Relaxed structures: Cmcm TaB(111) on P-3m1 Pr2O2S(0001)

5 cells of TaB(111) on 7 of Pr2O2S(0001), with [3-1-2] along [1-100]; the film is strained by +0.1% and −4.9% in the plane and +1.0% along its normal. The learned potential PET-MAD placed the film on the substrate, for up to three pairs of terminations. DFT then relaxed up to 6 Å on each side of the interface, with the rest of the substrate held and the rest of the film rigid, and the same atoms of each slab alone.

The interface (60 B, 42 O, 42 Pr, 21 S and 60 Ta atoms), relaxed in r2SCAN+rVV10:
225
Lattice="0 6.9228 0 -13.9892 -3.4614 0 0 0 46.08" pbc="T T F"
O -9.997 -1.157 6.659
O -6 -1.157 6.659
O -11.996 2.304 6.659
O -7.999 2.304 6.659
O -4.002 2.304 6.659
O -0.005 2.304 6.659
O -2.003 5.766 6.659
Pr -11.996 -2.31 7.244
Pr -9.998 1.151 7.244
Pr -6.001 1.151 7.244
Pr -2.004 1.151 7.244
Pr -7.999 4.613 7.244
Pr -4.003 4.613 7.244
Pr -0.006 4.613 7.244
S -11.995 0.001 9.227
S -7.998 0.001 9.227
S -4.002 0.001 9.227
S -0.005 0.001 9.227
S -9.997 3.462 9.227
S -6 3.462 9.227
S -2.003 3.462 9.227
Pr -9.999 -1.156 11.195
Pr -6.002 -1.156 11.195
Pr -11.997 2.305 11.195
Pr -8 2.305 11.195
Pr -4.003 2.305 11.195
Pr -0.006 2.305 11.195
Pr -2.005 5.766 11.195
O -11.991 -2.308 11.847
O -9.992 1.154 11.847
O -5.995 1.154 11.847
O -1.998 1.154 11.847
O -7.994 4.615 11.847
O -3.997 4.615 11.847
O 0 4.615 11.847
O -9.992 -1.154 13.621
O -5.995 -1.154 13.621
O -11.991 2.308 13.621
O -7.994 2.308 13.621
O -3.997 2.308 13.621
O 0 2.308 13.621
O -1.998 5.769 13.621
Pr -11.991 -2.308 14.244
Pr -9.992 1.154 14.244
Pr -5.995 1.154 14.244
Pr -1.998 1.154 14.244
Pr -7.994 4.615 14.244
Pr -3.997 4.615 14.244
Pr 0 4.615 14.244
S -11.991 0 16.166
S -7.994 0 16.166
S -3.997 0 16.166
S 0 0 16.166
S -9.992 3.461 16.166
S -5.995 3.461 16.166
S -1.998 3.461 16.166
Pr -9.992 -1.154 18.088
Pr -5.995 -1.154 18.088
Pr -11.991 2.308 18.088
Pr -7.994 2.308 18.088
Pr -3.997 2.308 18.088
Pr 0 2.308 18.088
Pr -1.998 5.769 18.088
O -11.991 -2.308 18.712
O -9.992 1.154 18.712
O -5.995 1.154 18.712
O -1.998 1.154 18.712
O -7.994 4.615 18.712
O -3.997 4.615 18.712
O 0 4.615 18.712
O -9.992 -1.154 20.485
O -5.995 -1.154 20.485
O -11.991 2.308 20.485
O -7.994 2.308 20.485
O -3.997 2.308 20.485
O 0 2.308 20.485
O -1.998 5.769 20.485
Pr -12.008 -2.296 21.111
Pr -10.015 1.16 21.115
Pr -5.966 1.157 21.117
Pr -1.988 1.155 21.106
Pr -7.992 4.611 21.104
Pr -3.981 4.627 21.112
Pr -0.018 4.617 21.104
S -13.976 -3.45 22.878
S -2.061 3.466 22.883
S -12.018 -0.004 23.136
S -7.966 -0.021 23.139
S -9.928 3.496 23.075
S -6.029 3.456 23.091
S -3.953 -0.016 23.157
Pr -11.996 2.568 24.903
Pr -6.031 -1.204 25.002
Pr -9.907 -1.112 24.98
Pr -3.996 2.512 24.983
Pr -0.342 2.88 25.046
Pr -7.966 2.165 25.115
Pr -1.655 6.338 25.122
O -5.741 0.979 25.644
O -10.236 1.139 25.59
O -8.017 4.467 25.599
O -13.513 -2.672 25.687
O -2.471 4.199 25.708
O -13.758 1.523 25.824
O -2.168 1.511 25.804
Ta -13.454 -2.543 27.627
B -3.316 -0.498 27.629
B -8.732 -0.41 27.647
Ta -10.607 0.948 27.6
Ta -5.237 0.872 27.617
B -6.01 3.048 27.606
B -11.501 3.057 27.614
Ta -2.397 4.333 27.641
Ta -7.93 4.381 27.646
B -0.399 2.971 27.74
Ta -13.516 1.627 28.014
Ta -2.351 1.591 28.035
B -4.279 2.919 28.222
B -1.485 6.39 28.241
Ta -10.691 -1.774 28.254
B -12.643 -0.493 28.27
B -7.078 -0.504 28.305
Ta -7.916 1.68 28.332
B -9.832 2.996 28.28
Ta -5.149 5.094 28.265
B -4.163 1.674 29.699
B -1.359 5.147 29.707
B -12.558 -1.767 29.752
B -9.783 1.691 29.762
B -6.984 5.145 29.762
Ta -3.328 -0.463 29.916
Ta -11.73 3.009 29.918
Ta -6.116 3.001 29.937
Ta -0.544 3.002 29.941
Ta -8.927 -0.452 29.953
Ta -11.719 0.302 30.381
Ta -6.106 0.285 30.408
Ta -0.517 0.286 30.366
Ta -3.312 3.736 30.388
Ta -8.914 3.752 30.408
B -13.66 1.613 30.536
B -2.455 1.607 30.543
B -10.865 -1.842 30.588
B -8.061 1.615 30.624
B -5.257 5.072 30.599
B -2.365 0.345 31.942
B -13.558 0.35 31.949
B -7.961 0.343 31.966
B -10.769 3.805 31.953
B -5.163 3.801 31.956
Ta -12.715 -1.797 32.145
Ta -4.313 1.658 32.14
Ta -1.52 5.125 32.138
Ta -9.921 1.665 32.156
Ta -7.118 5.121 32.158
Ta -9.902 -1.048 32.618
Ta -4.307 -1.048 32.618
Ta -12.7 2.414 32.618
Ta -7.104 2.414 32.618
Ta -1.509 2.414 32.618
B -11.85 0.275 32.803
B -6.255 0.275 32.803
B -0.659 0.275 32.803
B -9.052 3.737 32.803
B -3.457 3.737 32.803
B -11.759 -0.998 34.169
B -6.163 -0.998 34.169
B -8.961 2.463 34.169
B -3.365 2.463 34.169
B -0.567 5.925 34.169
Ta -13.708 0.323 34.356
Ta -8.112 0.323 34.356
Ta -2.517 0.323 34.356
Ta -10.91 3.785 34.356
Ta -5.314 3.785 34.356
Ta -13.695 -2.39 34.831
Ta -10.897 1.071 34.831
Ta -5.302 1.071 34.831
Ta -8.1 4.533 34.831
Ta -2.504 4.533 34.831
B -10.049 -1.068 35.009
B -4.454 -1.068 35.009
B -12.847 2.394 35.009
B -7.251 2.394 35.009
B -1.656 2.394 35.009
B -9.953 -2.341 36.383
B -12.751 1.121 36.383
B -7.155 1.121 36.383
B -1.56 1.121 36.383
B -4.357 4.582 36.383
Ta -11.899 -1.016 36.578
Ta -6.303 -1.016 36.578
Ta -9.101 2.445 36.578
Ta -3.505 2.445 36.578
Ta -0.707 5.907 36.578
Ta -9.081 -0.275 37.014
Ta -3.485 -0.275 37.014
Ta -11.879 3.186 37.014
Ta -6.283 3.186 37.014
Ta -0.687 3.186 37.014
B -13.822 -2.412 37.228
B -11.024 1.049 37.228
B -5.428 1.049 37.228
B -8.226 4.511 37.228
B -2.631 4.511 37.228
Ta -10.088 -2.37 38.732
B -10.931 -0.229 38.714
B -5.336 -0.229 38.714
Ta -12.885 1.091 38.732
Ta -7.29 1.091 38.732
Ta -1.694 1.091 38.732
B -13.729 3.232 38.714
B -8.133 3.232 38.714
B -2.538 3.232 38.714
Ta -4.492 4.552 38.732
Ta -12.894 -1.629 39.228
Ta -7.298 -1.629 39.228
Ta -10.096 1.832 39.228
Ta -4.5 1.832 39.228
Ta -1.702 5.294 39.228
B -9.185 -0.273 39.357
B -3.589 -0.273 39.357
B -11.983 3.189 39.357
B -6.387 3.189 39.357
B -0.791 3.189 39.357

The strained slab of Cmcm TaB(111) alone (60 B and 60 Ta atoms), relaxed in r2SCAN+rVV10:
120
Lattice="0 6.9228 0 -13.9892 -3.4614 0 0 0 25.6" pbc="T T F"
B -8.808 -0.418 6.92
B -3.213 -0.418 6.92
B -11.606 3.044 6.92
B -6.01 3.044 6.92
B -0.415 3.044 6.92
Ta -13.503 -2.535 7.04
Ta -10.705 0.926 7.04
Ta -5.109 0.926 7.04
Ta -7.907 4.388 7.04
Ta -2.311 4.388 7.04
B -12.661 -0.463 7.495
B -7.066 -0.463 7.495
B -9.863 2.998 7.495
B -4.268 2.999 7.495
B -1.47 6.46 7.495
Ta -10.722 -1.794 7.559
Ta -13.52 1.667 7.559
Ta -7.924 1.667 7.559
Ta -2.328 1.668 7.559
Ta -5.126 5.129 7.559
B -12.58 -1.766 9.054
B -9.783 1.695 9.054
B -4.187 1.695 9.054
B -6.985 5.156 9.054
B -1.389 5.156 9.054
Ta -8.926 -0.441 9.256
Ta -3.33 -0.441 9.256
Ta -11.724 3.02 9.256
Ta -6.128 3.02 9.256
Ta -0.533 3.02 9.256
Ta -11.708 0.298 9.691
Ta -6.113 0.298 9.691
Ta -0.517 0.298 9.691
Ta -8.911 3.759 9.691
Ta -3.315 3.759 9.691
B -10.859 -1.836 9.904
B -13.657 1.625 9.904
B -8.061 1.625 9.904
B -2.466 1.625 9.904
B -5.263 5.087 9.904
B -13.563 0.353 11.268
B -7.967 0.353 11.268
B -2.371 0.353 11.268
B -10.765 3.814 11.268
B -5.169 3.814 11.268
Ta -12.718 -1.791 11.456
Ta -9.92 1.67 11.456
Ta -4.325 1.67 11.456
Ta -7.122 5.132 11.456
Ta -1.527 5.132 11.456
Ta -9.907 -1.039 11.931
Ta -4.311 -1.039 11.931
Ta -12.705 2.423 11.931
Ta -7.109 2.423 11.931
Ta -1.513 2.423 11.931
B -11.855 0.284 12.117
B -6.259 0.284 12.117
B -0.663 0.284 12.117
B -9.057 3.745 12.117
B -3.461 3.745 12.117
B -11.763 -0.99 13.483
B -6.168 -0.99 13.483
B -8.965 2.472 13.483
B -3.37 2.472 13.483
B -0.572 5.933 13.483
Ta -13.713 0.332 13.67
Ta -8.117 0.332 13.67
Ta -2.521 0.332 13.67
Ta -10.915 3.794 13.67
Ta -5.319 3.794 13.67
Ta -13.7 -2.381 14.144
Ta -10.902 1.08 14.144
Ta -5.306 1.08 14.144
Ta -8.104 4.542 14.144
Ta -2.508 4.542 14.144
B -10.054 -1.059 14.322
B -4.458 -1.059 14.322
B -12.852 2.403 14.322
B -7.256 2.403 14.322
B -1.66 2.403 14.322
B -9.958 -2.332 15.696
B -12.755 1.13 15.696
B -7.16 1.13 15.696
B -1.564 1.13 15.696
B -4.362 4.591 15.696
Ta -11.903 -1.007 15.891
Ta -6.308 -1.007 15.891
Ta -9.105 2.454 15.891
Ta -3.51 2.454 15.891
Ta -0.712 5.916 15.891
Ta -9.085 -0.266 16.328
Ta -3.49 -0.266 16.328
Ta -11.883 3.195 16.328
Ta -6.287 3.195 16.328
Ta -0.692 3.195 16.328
B -13.826 -2.403 16.541
B -11.029 1.058 16.541
B -5.433 1.058 16.541
B -8.231 4.519 16.541
B -2.635 4.519 16.541
Ta -10.092 -2.362 18.045
B -10.936 -0.22 18.028
B -5.34 -0.22 18.028
Ta -12.89 1.1 18.045
Ta -7.294 1.1 18.045
Ta -1.699 1.1 18.045
B -13.734 3.241 18.028
B -8.138 3.241 18.028
B -2.542 3.241 18.028
Ta -4.496 4.561 18.045
Ta -12.898 -1.62 18.542
Ta -7.303 -1.62 18.542
Ta -10.1 1.841 18.542
Ta -4.505 1.841 18.542
Ta -1.707 5.302 18.542
B -9.189 -0.264 18.671
B -3.594 -0.264 18.671
B -11.987 3.198 18.671
B -6.391 3.198 18.671
B -0.796 3.198 18.671
